Relaxed structures: Cmcm ScSi(010) on P4/mmm MnPt(110)

1 cell of ScSi(010) on 1 of MnPt(110), with [001] along [001]; the film is strained by +0.2% and −0.4% in the plane and +0.1% along its normal. The learned potential PET-MAD placed the film on the substrate, for up to three pairs of terminations. DFT then relaxed up to 6 Å on each side of the interface, with the rest of the substrate held and the rest of the film rigid, and the same atoms of each slab alone.

The interface (6 Mn, 6 Pt, 6 Sc and 6 Si atoms), relaxed in r2SCAN+rVV10:
24
Lattice="3.6488 0 0 0 3.9959 0 0 0 38.4" pbc="T T F"
Pt 1.824 0 7.086
Mn 0 1.998 7.086
Mn 0 0 9.084
Pt 1.824 1.998 9.084
Pt 1.824 0 11.082
Mn 0 1.998 11.082
Pt 1.823 1.998 13.077
Mn 3.647 3.995 13.066
Pt 1.821 0 15.048
Mn 3.646 2 15.072
Mn 3.645 3.994 16.955
Pt 1.82 1.996 17.129
Si 3.643 1.998 19.124
Sc 1.818 3.995 19.13
Si 1.816 1.997 21.043
Sc 3.64 3.995 21.62
Sc 1.811 1.997 23.794
Si 3.636 3.995 24.373
Si 1.811 3.995 25.97
Sc 3.636 1.997 26.55
Sc 1.806 3.995 28.705
Si 3.63 1.998 29.301
Si 1.806 2 30.895
Sc 3.629 0.003 31.343

The slab of P4/mmm MnPt(110) alone (6 Mn and 6 Pt atoms), relaxed in r2SCAN+rVV10:
12
Lattice="3.6488 0 0 0 3.9959 0 0 0 23.04" pbc="T T F"
Pt 1.824 0 6.525
Mn 0 1.998 6.525
Mn 0 0 8.523
Pt 1.824 1.998 8.523
Pt 1.824 0 10.521
Mn 0 1.998 10.521
Pt 1.824 1.998 12.522
Mn 0 3.996 12.527
Pt 1.825 0 14.519
Mn 0 1.998 14.532
Pt 1.823 1.998 16.424
Mn 0.002 0 16.595

The strained slab of Cmcm ScSi(010) alone (6 Sc and 6 Si atoms), relaxed in r2SCAN+rVV10:
12
Lattice="3.6488 0 0 0 3.9959 0 0 0 25.6" pbc="T T F"
Sc 1.807 0.002 6.605
Si 3.631 2 7.006
Si 1.807 1.999 8.655
Sc 3.631 0.002 9.221
Sc 1.808 1.999 11.422
Si 3.632 0.001 12.002
Si 1.808 0.001 13.598
Sc 3.632 1.999 14.178
Sc 1.803 0.001 16.334
Si 3.626 2 16.93
Si 1.803 2.002 18.523
Sc 3.626 0.005 18.971
